Relaxed structures from a DFT study of B on Si's site next to interstitial H in HfSiO4 (I41/amd)

They can include metastable forms and reference structures, such as a clean host or a free molecule. Learned potentials proposed many of the starting structures, and made any amorphous part.

A periodic cell (BHHf30O120Si29, charge +1, net moment 1 μB), relaxed in HSE06:
181
Lattice="9.8859 3.2953 8.9375 3.2953 -9.8859 -8.9375 -3.2953 9.8859 -8.9375" pbc="T T T"
O 0 1.214 -15.972
Si 0.001 0 -14.896
O 1.216 -3.301 -14.484
O 1.213 0.001 -13.818
Hf 3.291 -0.009 -13.403
Si -0.034 3.289 -13.396
O 3.295 -2.084 -12.992
O 3.275 2.089 -13.003
O -0.012 2.076 -12.322
O -0.016 4.505 -12.329
Si 3.294 -3.295 -11.915
Si 3.288 3.295 -11.915
O 2.081 -0.004 -11.499
O 4.508 0.02 -11.513
O -2.083 6.591 -11.505
O 2.082 -3.294 -10.839
O 4.507 -3.299 -10.84
O 2.074 3.295 -10.841
O 4.498 3.284 -10.844
Hf 6.585 3.298 -10.469
Si 3.289 -6.591 -10.433
Si 3.3 0.003 -10.43
Hf -0.004 3.289 -10.418
O 6.597 1.223 -10.056
O 6.596 -1.201 -10.026
O -0.014 1.204 -9.992
O -0.005 5.374 -10.011
O 3.292 -7.802 -9.355
O 3.28 -5.38 -9.355
O 3.31 -1.211 -9.355
O 3.294 1.211 -9.349
O 3.287 5.378 -9.349
Si 6.603 0.016 -8.961
Hf 3.295 -3.296 -8.938
Hf 3.295 3.296 -8.935
Si 0 6.589 -8.938
O 1.208 -3.298 -8.523
O 5.379 -3.299 -8.522
O 1.203 3.288 -8.518
O 5.376 3.294 -8.536
O 7.804 3.297 -8.539
O 1.222 -0.015 -7.851
O 5.393 0.018 -7.88
O 7.812 0.014 -7.878
O -1.212 6.588 -7.86
O 1.211 6.59 -7.858
O 5.373 -6.584 -7.849
Hf 3.267 -6.592 -7.462
Hf 3.328 0.002 -7.462
Si 6.591 3.296 -7.464
Si 6.592 -3.297 -7.446
Si -0.008 3.28 -7.441
Hf 3.29 6.595 -7.444
O 3.29 -4.511 -7.036
O 3.299 -2.081 -7.037
O 3.297 2.083 -7.032
O 9.889 2.083 -7.036
O 3.294 4.512 -7.033
O 6.603 -4.515 -6.367
O 6.588 -2.083 -6.373
O -0.006 2.059 -6.366
O 6.596 2.086 -6.381
O -0.008 4.492 -6.362
O 6.588 4.506 -6.381
O 0.001 8.681 -6.369
Si 3.293 -3.295 -5.962
Hf 6.606 0.006 -5.969
Si 3.301 3.299 -5.958
Hf 0 6.591 -5.961
Hf 6.577 6.584 -5.965
Hf 6.492 -6.589 -5.934
Hf 0.109 -0.027 -5.94
O 4.476 -6.594 -5.542
O 2.121 0 -5.544
O 4.531 0.006 -5.55
O 8.681 -0.011 -5.55
O 2.08 6.599 -5.543
O 4.5 6.603 -5.548
O 8.655 6.585 -5.549
O 2.081 -3.289 -4.885
O 4.505 -3.302 -4.886
O 8.664 -3.28 -4.878
O 2.088 3.297 -4.879
O 4.51 3.3 -4.879
O 8.676 3.291 -4.881
O 2.081 9.896 -4.885
Hf 6.578 -3.283 -4.464
Si 3.334 0.006 -4.459
Si 9.891 -0.016 -4.468
Hf 0.025 3.305 -4.464
Hf 6.594 3.294 -4.482
Si 3.292 6.605 -4.464
O 6.572 -5.383 -4.064
O 6.591 -1.211 -4.055
O 0.046 1.212 -4.058
O 6.599 1.214 -4.059
O -0.005 5.377 -4.055
O 6.585 5.374 -4.058
O 6.589 7.8 -4.054
O 9.834 -5.442 -3.438
O 3.313 -1.21 -3.391
O 9.903 -1.242 -3.407
O 3.31 1.219 -3.385
O 9.886 1.196 -3.387
O 3.295 5.39 -3.386
O 3.293 7.823 -3.394
Hf 3.293 -3.296 -2.979
Hf 9.873 -3.334 -2.991
Si 0.011 0 -2.979
Si 6.595 0.003 -2.983
Hf 3.304 3.306 -2.968
Hf 9.885 3.285 -2.974
Si 6.588 6.586 -2.982
Hf 3.299 9.922 -3.01
O 5.374 -3.297 -2.567
O 7.796 -3.307 -2.568
O 11.969 -3.309 -2.584
O 1.218 3.305 -2.559
O 5.381 3.295 -2.565
O 7.807 3.291 -2.567
O 5.381 9.9 -2.574
O 1.22 -0.005 -1.9
O 5.385 0.006 -1.899
O 7.805 -0.005 -1.903
O 5.378 6.589 -1.901
O 7.797 6.585 -1.899
Si 6.585 -3.3 -1.489
Hf 3.299 0.004 -1.48
Hf 9.889 -0.012 -1.49
Si 6.594 3.293 -1.5
Hf 3.292 6.605 -1.488
Si 6.59 9.891 -1.493
O 9.88 -4.514 -1.101
O 3.299 -2.081 -1.073
O 9.877 -2.092 -1.086
O 3.315 2.091 -1.053
O 9.869 2.076 -1.058
O 3.32 4.513 -1.053
O 6.586 -2.083 -0.416
O 6.593 2.09 -0.404
O 6.595 4.498 -0.407
O 6.59 8.675 -0.418
O 6.596 11.1 -0.415
Si 9.873 -3.304 -0.013
Hf 6.593 -0.013 -0.012
Si 3.308 3.302 0.026
Si 9.88 3.286 0.021
Hf 6.583 6.604 -0.015
O 2.089 0.008 0.418
O 4.52 0.016 0.425
O 8.665 0.004 0.42
O 4.512 6.597 0.418
O 8.657 6.569 0.429
O 8.663 -3.302 1.066
O 11.085 -3.306 1.064
O 4.507 3.296 1.143
O 8.679 3.288 1.135
Hf 6.596 3.297 1.438
Si 3.3 0.008 1.494
Si 9.882 -0.005 1.489
Hf 6.596 9.892 1.488
O 6.588 -1.176 1.891
O 6.532 5.334 1.938
O 6.599 7.786 1.898
O 6.604 1.285 1.969
O 9.885 -1.216 2.565
O 3.305 1.226 2.572
O 9.878 1.212 2.568
Si 6.594 0.02 2.985
Si 6.564 6.585 2.975
O 5.457 3.266 3.609
O 7.754 3.527 3.59
H 7.867 4.493 3.678
O 7.8 6.472 4.029
O 7.81 -0.004 4.052
Hf 9.89 -0.013 4.473
B 6.599 3.315 4.647
O 9.904 2.089 4.868
O 6.624 2.153 5.436
O 8.677 3.301 7.02
Hf 9.883 3.296 8.936

A periodic cell (BHHf30O120Si29), relaxed in HSE06:
181
Lattice="9.8859 3.2953 8.9375 3.2953 -9.8859 -8.9375 -3.2953 9.8859 -8.9375" pbc="T T T"
O 0.001 1.211 -15.973
O 1.215 -3.302 -14.484
O 1.209 -0.007 -13.82
Hf 3.289 -0.002 -13.403
Si 0.003 3.294 -13.408
O 3.294 -2.087 -12.994
O 3.271 2.082 -12.973
O -0.006 2.08 -12.333
O -0.007 4.507 -12.331
Si 3.296 -3.299 -11.917
Si 3.263 3.297 -11.9
O 2.08 -0.007 -11.502
O 4.502 -0.002 -11.507
O -2.089 6.589 -11.506
O 2.085 -3.302 -10.842
O 4.509 -3.299 -10.842
O 2.054 3.297 -10.83
O 4.466 3.3 -10.815
Hf 6.571 3.288 -10.462
Si 3.29 -6.596 -10.433
Si 3.293 -0.002 -10.427
Hf -0.013 3.292 -10.424
O 6.589 -1.206 -10.022
O 0.006 1.205 -10.017
O 6.594 1.216 -10.038
O -0.008 5.381 -10.014
O 3.297 -7.807 -9.355
O 3.292 -5.383 -9.356
O 3.305 -1.216 -9.353
O 3.293 1.211 -9.35
O 3.285 5.385 -9.345
Si 0.009 -0.016 -8.953
Si 6.598 0.007 -8.951
Hf 3.296 -3.299 -8.94
Hf 3.291 3.3 -8.93
Si -0.001 6.593 -8.938
O 1.214 -3.308 -8.527
O 5.378 -3.3 -8.521
O 1.207 3.307 -8.523
O 5.378 3.295 -8.528
O 7.805 3.295 -8.535
O 1.231 -0.013 -7.879
O 5.387 0.013 -7.872
O 7.808 0.008 -7.872
O -1.213 6.592 -7.862
O 1.211 6.592 -7.859
O 5.395 -6.586 -7.85
Hf 3.318 0.003 -7.454
Si 6.594 3.295 -7.457
Hf 3.308 -6.593 -7.449
Si 6.589 -3.295 -7.443
Si -0.001 3.296 -7.447
Hf 3.297 6.599 -7.446
O 3.296 -4.508 -7.036
O 3.297 -2.081 -7.035
O 3.301 2.087 -7.031
O 9.885 2.081 -7.037
O 3.298 4.514 -7.029
O 6.598 -4.504 -6.36
O 6.581 -2.078 -6.373
O 0.032 2.08 -6.38
O 6.596 2.084 -6.376
O -0.015 4.504 -6.365
O 6.594 4.505 -6.376
O -0.01 8.674 -6.372
Si 3.293 -3.295 -5.961
Hf 0.07 -0.017 -5.993
Hf 6.601 0.005 -5.962
Si 3.303 3.3 -5.954
Si 9.885 3.293 -5.961
Hf 0 6.593 -5.959
Hf 6.595 6.584 -5.965
Hf 6.618 -6.59 -5.922
O 8.678 6.591 -5.551
O 4.516 -6.591 -5.542
O 2.119 0.012 -5.55
O 4.529 0.007 -5.542
O 8.677 -0.01 -5.549
O 2.084 6.595 -5.543
O 4.509 6.598 -5.546
O 2.079 -3.294 -4.886
O 4.502 -3.294 -4.881
O 8.66 -3.266 -4.88
O 2.091 3.302 -4.876
O 4.513 3.299 -4.875
O 8.673 3.29 -4.883
O 2.072 9.874 -4.889
Hf 6.578 -3.289 -4.464
Si 3.321 0.009 -4.462
Si 9.889 -0.02 -4.471
Hf 0.019 3.294 -4.47
Hf 6.594 3.295 -4.465
Si 3.297 6.603 -4.466
O 6.588 -1.21 -4.053
O 0.016 1.215 -4.066
O 6.596 1.215 -4.054
O -0.003 5.373 -4.054
O 6.592 5.379 -4.058
O 6.588 7.805 -4.055
O 6.568 -5.375 -4.038
O 9.726 -5.472 -3.455
O 3.302 -1.207 -3.391
O 9.896 -1.244 -3.405
O 3.305 1.22 -3.384
O 9.883 1.192 -3.396
O 3.299 5.389 -3.387
O 3.293 7.82 -3.395
Hf 3.288 -3.295 -2.979
Hf 9.865 -3.341 -2.997
Si 6.589 0.002 -2.977
Hf 3.308 3.305 -2.963
Hf 9.885 3.287 -2.983
Si 6.587 6.591 -2.982
Hf 3.279 9.921 -3.003
O 5.37 -3.288 -2.561
O 7.794 -3.297 -2.564
O 11.965 -3.319 -2.578
O 1.217 3.3 -2.562
O 5.388 3.301 -2.556
O 7.807 3.294 -2.556
O 5.369 9.908 -2.571
O 1.202 0.001 -1.908
O 5.377 0.004 -1.899
O 7.804 -0.004 -1.904
O 5.376 6.59 -1.903
O 7.796 6.588 -1.902
Si 6.583 -3.29 -1.484
Hf 3.292 0.007 -1.483
Hf 9.887 -0.018 -1.498
Si 6.597 3.296 -1.472
Hf 3.295 6.602 -1.487
Si 6.582 9.889 -1.494
O 9.887 -4.518 -1.107
O 3.292 -2.078 -1.074
O 9.884 -2.1 -1.089
O 3.32 2.091 -1.056
O 9.903 2.069 -1.091
O 3.324 4.512 -1.055
O 6.588 -2.076 -0.41
O 6.589 2.083 -0.4
O 6.596 4.508 -0.395
O 6.584 8.675 -0.418
O 6.591 11.101 -0.418
Si 9.89 -3.31 -0.013
Hf 6.592 0.012 0.003
Si 3.324 3.301 0.028
Hf 6.584 6.588 -0.002
O 2.082 0.008 0.414
O 4.509 0.007 0.424
O 8.675 -0.008 0.406
O 4.506 6.605 0.418
O 8.666 6.581 0.42
O 8.676 -3.31 1.065
O 11.102 -3.309 1.064
O 4.528 3.299 1.132
O 8.686 3.263 1.055
Si 3.292 0.006 1.495
Si 9.885 -0.013 1.482
Hf 6.594 9.889 1.485
Hf 6.614 3.309 1.555
O 6.597 -1.195 1.906
O 6.614 1.239 1.928
O 6.549 5.385 1.906
O 6.604 7.808 1.909
O 9.879 -1.219 2.563
O 3.295 1.214 2.578
O 9.885 1.204 2.555
Si 6.589 0.017 2.986
Si 6.57 6.594 2.978
O 7.897 3.468 3.351
O 5.413 3.277 3.543
H 7.805 4.307 3.818
O 7.792 6.494 4.048
O 7.796 0.024 4.067
Hf 9.883 0.001 4.468
B 6.127 3.266 4.733
O 9.91 2.082 4.863
O 6.42 2.148 5.501
Si 9.879 3.291 5.941
O 8.654 3.29 7.001
Hf 9.879 3.296 8.929

A periodic cell (BHHf30O120Si29, charge -2), relaxed in HSE06:
181
Lattice="9.8859 3.2953 8.9375 3.2953 -9.8859 -8.9375 -3.2953 9.8859 -8.9375" pbc="T T T"
O 0 1.205 -15.971
O 1.212 -3.308 -14.483
O 1.205 -0.03 -13.826
Hf 3.282 0.014 -13.403
Si 0.015 3.297 -13.42
O 3.296 -2.088 -12.993
O 3.135 2.053 -12.989
O 0.004 2.078 -12.353
O 0.009 4.511 -12.343
Si 3.298 -3.303 -11.921
Hf 0.003 -0.013 -11.93
Si 3.357 3.297 -11.924
O 2.08 -0.035 -11.501
O 4.496 0.027 -11.503
O -2.087 6.581 -11.504
O 2.085 -3.31 -10.848
O 4.51 -3.305 -10.845
O 2.092 3.299 -10.848
O 4.439 3.299 -10.664
Hf 6.575 3.293 -10.465
Si 3.295 -6.596 -10.429
Si 3.289 -0.003 -10.421
Hf 0.036 3.291 -10.446
O 0.045 1.206 -10.055
O 6.575 -1.201 -10.013
O 6.597 1.222 -10.008
O 0.003 5.383 -10.018
O 3.292 -5.382 -9.354
O 3.314 -1.228 -9.361
O 3.301 -7.805 -9.35
O 3.274 1.197 -9.331
O 3.264 5.398 -9.327
Si 0.041 -0.012 -8.983
Hf 3.297 -3.297 -8.943
Si 6.584 0.005 -8.937
Hf 3.287 3.296 -8.917
Si -0.004 6.592 -8.939
O 1.216 -3.316 -8.535
O 5.378 -3.297 -8.527
O 1.204 3.305 -8.53
O 5.377 3.297 -8.472
O 7.814 3.292 -8.512
O 5.392 -6.584 -7.87
O 1.241 -0.016 -7.902
O 5.376 0.012 -7.855
O 7.8 0.002 -7.864
O -1.217 6.587 -7.865
O 1.206 6.601 -7.859
Si 6.592 -3.291 -7.452
Si -0.005 3.304 -7.454
Hf 3.313 -6.594 -7.448
Hf 3.279 0.004 -7.431
Si 6.604 3.294 -7.436
Hf 3.295 6.597 -7.446
O 3.294 -4.506 -7.037
O 3.294 -2.086 -7.041
O 3.294 2.087 -7.012
O 9.883 2.071 -7.038
O 3.288 4.52 -7.01
O 6.59 -4.501 -6.376
O 6.583 -2.078 -6.377
O 0.02 2.101 -6.378
O 6.609 2.082 -6.354
O -0.006 4.518 -6.379
O 6.611 4.506 -6.354
O -0.013 8.67 -6.377
Si 3.288 -3.293 -5.962
Hf 6.589 0 -5.955
Si 9.881 3.283 -5.965
Hf -0.002 6.591 -5.955
Hf 6.595 6.587 -5.955
Hf 6.632 -6.589 -5.949
Si 3.297 3.302 -5.943
O 4.499 -6.589 -5.583
O 2.103 0.002 -5.553
O 4.524 0.002 -5.526
O 8.672 -0.015 -5.549
O 2.081 6.596 -5.539
O 4.509 6.597 -5.537
O 8.674 6.596 -5.546
O 2.077 -3.303 -4.886
O 4.496 -3.273 -4.884
O 8.66 -3.303 -4.886
O 2.088 3.309 -4.864
O 4.514 3.302 -4.871
O 8.673 3.287 -4.885
O 2.067 9.892 -4.888
Hf 6.575 -3.309 -4.467
Si 3.291 0.007 -4.468
Si 9.883 -0.034 -4.47
Hf -0.002 3.274 -4.473
Si 3.295 6.614 -4.461
Hf 6.596 3.295 -4.449
B 9.177 -6.592 -4.114
O 6.43 -5.347 -4.052
O 6.59 -1.216 -4.055
O 0.002 5.369 -4.057
O 6.592 7.81 -4.06
O 0.019 1.224 -4.047
O 6.594 1.21 -4.047
O 6.595 5.384 -4.05
H 8.074 -6.591 -3.658
O 9.772 -5.439 -3.403
O 3.287 -1.206 -3.387
O 9.879 -1.248 -3.398
O 3.298 1.22 -3.385
O 9.879 1.187 -3.405
O 3.301 5.395 -3.387
O 3.285 7.83 -3.393
Hf 9.874 -3.398 -3.001
Hf 3.289 -3.292 -2.981
Si 6.586 -0.007 -2.977
Hf 3.308 3.307 -2.96
Si 6.601 6.602 -2.979
Hf 3.281 9.984 -3.001
O 5.36 -3.26 -2.551
O 7.786 -3.322 -2.561
O 11.968 -3.318 -2.567
O 1.221 3.303 -2.554
O 5.392 3.298 -2.559
O 7.811 3.293 -2.561
O 5.369 9.901 -2.568
O 1.203 0.003 -1.909
O 5.37 -0.01 -1.907
O 7.803 -0.014 -1.91
O 5.382 6.609 -1.911
O 7.819 6.604 -1.915
Si 6.578 -3.289 -1.48
Hf 3.286 0.008 -1.49
Hf 9.883 -0.03 -1.508
Si 6.603 3.296 -1.461
Hf 3.303 6.615 -1.495
Si 6.582 9.882 -1.494
O 9.899 -4.523 -1.071
O 3.278 -2.078 -1.074
O 9.881 -2.101 -1.078
O 3.322 2.093 -1.062
O 9.92 2.063 -1.114
O 3.328 4.516 -1.064
O 6.598 -2.072 -0.409
O 6.596 2.058 -0.433
O 6.598 4.534 -0.435
O 6.583 8.672 -0.416
O 6.591 11.095 -0.418
Si 9.891 -3.306 -0.001
Hf 6.588 0.025 0.003
Si 3.34 3.305 0.025
Hf 6.597 6.566 -0.002
O 2.075 0.004 0.412
O 4.499 -0.013 0.41
O 8.678 -0.012 0.401
O 4.506 6.612 0.408
O 8.675 6.593 0.405
O 8.695 3.294 0.97
O 8.677 -3.313 1.077
O 11.104 -3.302 1.076
O 4.528 3.299 1.124
Si 3.289 -0.002 1.488
Si 9.889 -0.014 1.478
Hf 6.586 9.875 1.485
Hf 6.688 3.296 1.685
O 6.59 -1.224 1.919
O 6.58 1.182 1.885
O 6.58 5.408 1.885
O 6.593 7.813 1.917
O 9.879 -1.227 2.554
O 3.291 1.209 2.563
O 9.902 1.189 2.553
Hf 9.797 3.292 2.944
Si 6.583 0.002 2.983
Si 6.585 6.587 2.983
O 7.907 3.295 3.262
O 5.435 3.293 3.439
O 7.795 0.01 4.056
O 7.799 6.578 4.057
Hf 9.876 0.017 4.459
O 9.902 2.068 4.889
O 6.475 2.14 5.535
Si 9.87 3.294 5.942
O 8.673 3.293 7.036
Hf 9.874 3.291 8.924

A periodic cell (BHHf30O120Si29, charge +1, net moment 1 μB), relaxed in DD-r2SCAN (26.9% exact exchange):
181
Lattice="9.8282 3.2761 8.9057 3.2761 -9.8282 -8.9057 -3.2761 9.8282 -8.9057" pbc="T T T"
O -0.001 1.209 -15.911
Si 0 0 -14.843
O 1.21 -3.282 -14.428
O 1.207 0.001 -13.773
Hf 3.272 -0.008 -13.354
Si -0.037 3.27 -13.348
O 3.255 2.075 -12.955
O 3.275 -2.07 -12.941
O -0.014 2.062 -12.282
O -0.018 4.48 -12.289
Si 3.274 -3.276 -11.872
Si 3.27 3.275 -11.873
O 2.066 -0.004 -11.453
O 4.483 0.02 -11.467
O -2.069 6.553 -11.459
O 2.068 -3.275 -10.804
O 4.482 -3.28 -10.805
O 2.06 3.275 -10.807
O 4.474 3.264 -10.81
Si 3.268 -6.553 -10.395
Si 3.28 0.002 -10.393
Hf -0.004 3.27 -10.381
Hf 6.548 3.276 -10.431
O 6.557 -1.197 -9.985
O -0.015 1.198 -9.952
O 6.558 1.216 -10.013
O -0.006 5.34 -9.971
O 3.272 -7.758 -9.325
O 3.259 -5.347 -9.325
O 3.29 -1.207 -9.325
O 3.273 1.206 -9.32
O 3.267 5.344 -9.319
Hf 3.275 -3.277 -8.906
Si 6.564 0.013 -8.927
Hf 3.275 3.277 -8.904
Si -0.001 6.55 -8.906
O 1.202 -3.279 -8.489
O 5.345 -3.281 -8.487
O 1.197 3.267 -8.483
O 5.342 3.273 -8.501
O 7.759 3.277 -8.504
O 5.359 0.016 -7.854
O 7.767 0.012 -7.852
O 5.338 -6.546 -7.825
O 1.215 -0.016 -7.826
O -1.207 6.549 -7.836
O 1.204 6.552 -7.834
Hf 3.245 -6.554 -7.435
Si 6.553 -3.278 -7.42
Hf 3.307 0.002 -7.435
Si -0.009 3.26 -7.414
Si 6.552 3.276 -7.437
Hf 3.269 6.556 -7.417
O 3.27 -4.487 -7.007
O 3.279 -2.067 -7.007
O 3.276 2.069 -7.003
O 9.831 2.069 -7.006
O 3.273 4.487 -7.004
O 6.549 -2.071 -6.353
O 6.557 2.071 -6.362
O 6.548 4.481 -6.362
O 6.565 -4.491 -6.349
O -0.009 2.044 -6.347
O -0.009 4.467 -6.343
O 0.001 8.628 -6.349
Hf 6.448 -6.551 -5.916
Si 3.273 -3.277 -5.941
Hf 0.105 -0.028 -5.918
Hf 6.567 0.005 -5.947
Si 3.28 3.279 -5.937
Hf 6.536 6.545 -5.943
Hf -0.001 6.553 -5.94
O 4.448 -6.555 -5.519
O 2.106 -0.001 -5.52
O 4.505 0.005 -5.525
O 8.628 -0.012 -5.525
O 8.6 6.546 -5.525
O 2.065 6.561 -5.519
O 4.474 6.565 -5.523
O 2.066 -3.27 -4.872
O 4.48 -3.285 -4.872
O 8.611 -3.264 -4.865
O 2.073 3.277 -4.866
O 4.484 3.28 -4.866
O 8.623 3.272 -4.868
O 2.067 9.843 -4.872
Si 9.833 -0.016 -4.451
Hf 6.554 3.274 -4.466
Hf 6.539 -3.265 -4.448
Si 3.314 0.005 -4.443
Hf 0.023 3.286 -4.447
Si 3.271 6.567 -4.448
O 6.537 -5.351 -4.048
O 6.552 -1.206 -4.036
O 0.043 1.207 -4.04
O 6.56 1.208 -4.04
O -0.006 5.344 -4.036
O 6.545 5.341 -4.039
O 6.549 7.755 -4.035
O 9.778 -5.409 -3.43
O 3.294 -1.205 -3.383
O 9.844 -1.237 -3.398
O 3.289 1.213 -3.377
O 9.828 1.19 -3.379
O 3.275 5.357 -3.379
O 3.272 7.779 -3.386
Hf 3.273 -3.277 -2.968
Hf 9.815 -3.316 -2.98
Si 0.01 -0.001 -2.968
Si 6.556 0.002 -2.972
Hf 3.283 3.286 -2.958
Hf 9.827 3.265 -2.963
Si 6.548 6.546 -2.971
Hf 3.279 9.866 -2.997
O 5.34 -3.279 -2.554
O 7.752 -3.288 -2.555
O 11.896 -3.291 -2.57
O 5.346 3.275 -2.553
O 7.762 3.272 -2.554
O 5.347 9.841 -2.559
O 1.211 3.286 -2.546
O 1.215 -0.005 -1.898
O 5.352 0.006 -1.897
O 7.761 -0.005 -1.9
O 7.753 6.545 -1.896
O 5.344 6.55 -1.897
Si 6.546 -3.282 -1.484
Hf 3.279 0.004 -1.475
Hf 9.831 -0.012 -1.484
Si 6.555 3.274 -1.496
Hf 3.272 6.566 -1.483
Si 6.551 9.833 -1.487
O 9.821 -4.49 -1.093
O 3.28 -2.068 -1.065
O 9.818 -2.078 -1.078
O 3.293 2.076 -1.046
O 9.811 2.062 -1.05
O 3.299 4.488 -1.046
O 6.547 -2.07 -0.419
O 6.555 2.076 -0.408
O 6.555 4.474 -0.411
O 6.551 8.622 -0.42
O 6.556 11.037 -0.416
Si 9.814 -3.286 -0.013
Hf 6.554 -0.013 -0.012
Si 3.286 3.282 0.024
Si 9.823 3.266 0.021
Hf 6.544 6.565 -0.015
O 2.075 0.008 0.421
O 4.494 0.016 0.427
O 8.611 0.004 0.423
O 8.604 6.53 0.432
O 4.487 6.557 0.421
O 8.609 -3.283 1.058
O 11.02 -3.288 1.057
O 4.48 3.276 1.133
O 8.627 3.269 1.127
Hf 6.557 3.278 1.429
Si 3.28 0.008 1.489
Si 9.823 -0.006 1.485
Hf 6.556 9.834 1.484
O 6.548 -1.17 1.888
O 6.495 5.3 1.937
O 6.56 7.742 1.895
O 6.563 1.281 1.968
O 9.827 -1.211 2.553
O 3.285 1.221 2.558
O 9.818 1.206 2.555
Si 6.555 0.02 2.975
Si 6.526 6.547 2.964
O 5.417 3.247 3.586
O 7.712 3.499 3.58
H 7.824 4.46 3.661
O 7.765 -0.005 4.034
O 7.756 6.437 4.011
Hf 9.831 -0.014 4.458
B 6.574 3.289 4.641
O 9.845 2.074 4.856
O 6.592 2.135 5.421
O 8.626 3.283 6.993
Hf 9.826 3.276 8.905

A periodic cell (BHHf30O120Si29), relaxed in DD-r2SCAN (26.9% exact exchange):
181
Lattice="9.8282 3.2761 8.9057 3.2761 -9.8282 -8.9057 -3.2761 9.8282 -8.9057" pbc="T T T"
O -0.002 1.206 -15.911
O 1.208 -3.283 -14.427
O 1.201 -0.007 -13.773
Hf 3.268 -0.002 -13.355
Si 0.001 3.274 -13.359
O 3.273 -2.073 -12.943
O 3.251 2.068 -12.922
O -0.008 2.065 -12.291
O -0.009 4.482 -12.29
Si 3.275 -3.28 -11.874
Si 3.242 3.278 -11.857
O 2.064 -0.007 -11.456
O 4.475 -0.002 -11.461
O -2.077 6.55 -11.461
O 2.068 -3.282 -10.806
O 4.482 -3.28 -10.806
O 2.038 3.278 -10.795
O 4.441 3.28 -10.78
Si 3.269 -6.557 -10.395
Si 3.272 -0.002 -10.389
Hf -0.015 3.272 -10.386
Hf 6.531 3.268 -10.425
O 6.549 -1.201 -9.981
O 0.003 1.2 -9.976
O 6.554 1.21 -9.997
O -0.01 5.347 -9.973
O 3.276 -7.763 -9.325
O 3.27 -5.35 -9.326
O 3.284 -1.211 -9.323
O 3.271 1.205 -9.32
O 3.263 5.351 -9.315
Hf 3.275 -3.28 -8.907
Si 0.006 -0.016 -8.919
Si 6.557 0.007 -8.918
Hf 3.27 3.28 -8.898
Si -0.003 6.554 -8.905
O 1.206 -3.289 -8.492
O 5.342 -3.281 -8.486
O 1.2 3.287 -8.487
O 5.342 3.275 -8.493
O 7.758 3.275 -8.5
O 1.222 -0.014 -7.853
O 5.359 -6.548 -7.826
O 5.352 0.012 -7.847
O 7.762 0.008 -7.847
O -1.209 6.553 -7.837
O 1.204 6.553 -7.835
Hf 3.286 -6.555 -7.422
Si 6.548 -3.276 -7.416
Hf 3.296 0.003 -7.426
Si -0.004 3.276 -7.42
Si 6.553 3.275 -7.429
Hf 3.276 6.561 -7.419
O 3.274 -4.484 -7.006
O 3.276 -2.067 -7.005
O 3.279 2.073 -7.001
O 9.825 2.068 -7.007
O 3.277 4.489 -6.999
O 6.54 -2.064 -6.353
O 0.028 2.065 -6.36
O 6.555 2.07 -6.356
O 6.553 4.48 -6.356
O -0.012 8.622 -6.353
O 6.558 -4.48 -6.341
O -0.018 4.479 -6.346
Hf 0.067 -0.018 -5.97
Hf 6.577 -6.552 -5.901
Si 3.271 -3.276 -5.939
Hf 6.561 0.004 -5.94
Si 3.281 3.281 -5.932
Si 9.825 3.274 -5.939
Hf 6.554 6.545 -5.942
Hf -0.002 6.554 -5.937
O 4.489 -6.553 -5.517
O 2.103 0.011 -5.525
O 4.502 0.006 -5.517
O 8.623 -0.01 -5.524
O 2.068 6.556 -5.518
O 4.482 6.56 -5.521
O 8.624 6.552 -5.526
O 2.063 -3.275 -4.872
O 4.475 -3.275 -4.867
O 8.606 -3.246 -4.866
O 2.075 3.283 -4.862
O 4.486 3.279 -4.861
O 8.619 3.271 -4.868
O 2.057 9.817 -4.875
Si 9.829 -0.02 -4.453
Hf 0.016 3.275 -4.454
Hf 6.538 -3.27 -4.447
Si 3.299 0.008 -4.445
Hf 6.554 3.276 -4.448
Si 3.276 6.565 -4.449
O 6.529 -5.342 -4.019
O 6.547 -1.205 -4.034
O 0.014 1.209 -4.046
O 6.555 1.209 -4.034
O -0.005 5.34 -4.035
O 6.552 5.345 -4.039
O 6.547 7.76 -4.035
O 9.669 -5.437 -3.446
O 3.28 -1.202 -3.383
O 9.836 -1.239 -3.396
O 3.284 1.215 -3.375
O 9.824 1.187 -3.386
O 3.277 5.356 -3.378
O 3.272 7.776 -3.386
Hf 3.267 -3.276 -2.968
Hf 9.806 -3.324 -2.986
Si 6.549 0.002 -2.965
Hf 3.286 3.286 -2.952
Hf 9.825 3.267 -2.971
Si 6.546 6.552 -2.97
Hf 3.259 9.864 -2.991
O 11.891 -3.3 -2.564
O 5.335 9.85 -2.557
O 5.335 -3.269 -2.547
O 7.748 -3.278 -2.55
O 1.209 3.281 -2.548
O 5.352 3.282 -2.543
O 7.761 3.274 -2.542
O 1.195 0.001 -1.905
O 5.342 0.004 -1.895
O 7.758 -0.004 -1.901
O 7.75 6.55 -1.898
O 5.34 6.552 -1.9
Si 6.542 -3.271 -1.478
Hf 3.27 0.006 -1.477
Hf 9.827 -0.019 -1.491
Si 6.556 3.276 -1.465
Hf 3.274 6.563 -1.481
Si 6.542 9.831 -1.488
O 9.828 -4.494 -1.098
O 3.271 -2.065 -1.066
O 9.825 -2.086 -1.08
O 9.842 2.055 -1.081
O 3.298 2.077 -1.048
O 3.302 4.487 -1.047
O 6.548 -2.063 -0.411
O 6.548 2.069 -0.401
O 6.554 4.483 -0.397
O 6.544 8.623 -0.42
O 6.551 11.038 -0.42
Hf 13.095 -6.552 -0.008
Si 9.83 -3.292 -0.012
Hf 6.551 0.011 0.004
Si 3.302 3.282 0.028
Hf 6.544 6.55 -0.001
O 2.065 0.008 0.417
O 4.483 0.007 0.428
O 8.62 -0.009 0.409
O 8.612 6.542 0.423
O 4.479 6.567 0.421
O 8.63 3.244 1.05
O 8.622 -3.292 1.058
O 11.037 -3.29 1.058
O 4.5 3.279 1.124
Si 3.27 0.006 1.49
Si 9.825 -0.013 1.478
Hf 6.553 9.831 1.481
Hf 6.572 3.289 1.552
O 6.556 -1.191 1.904
O 6.575 1.232 1.926
O 6.509 5.353 1.903
O 6.563 7.764 1.908
O 9.824 1.197 2.543
O 9.819 -1.215 2.551
O 3.273 1.209 2.566
Si 6.549 0.016 2.976
Si 6.53 6.556 2.968
O 7.848 3.448 3.347
O 5.379 3.257 3.529
H 7.764 4.288 3.804
O 7.751 0.021 4.049
O 7.747 6.457 4.03
Hf 9.823 0 4.453
B 6.093 3.247 4.713
O 9.851 2.068 4.85
O 6.384 2.132 5.477
Si 9.819 3.272 5.921
O 8.6 3.271 6.974
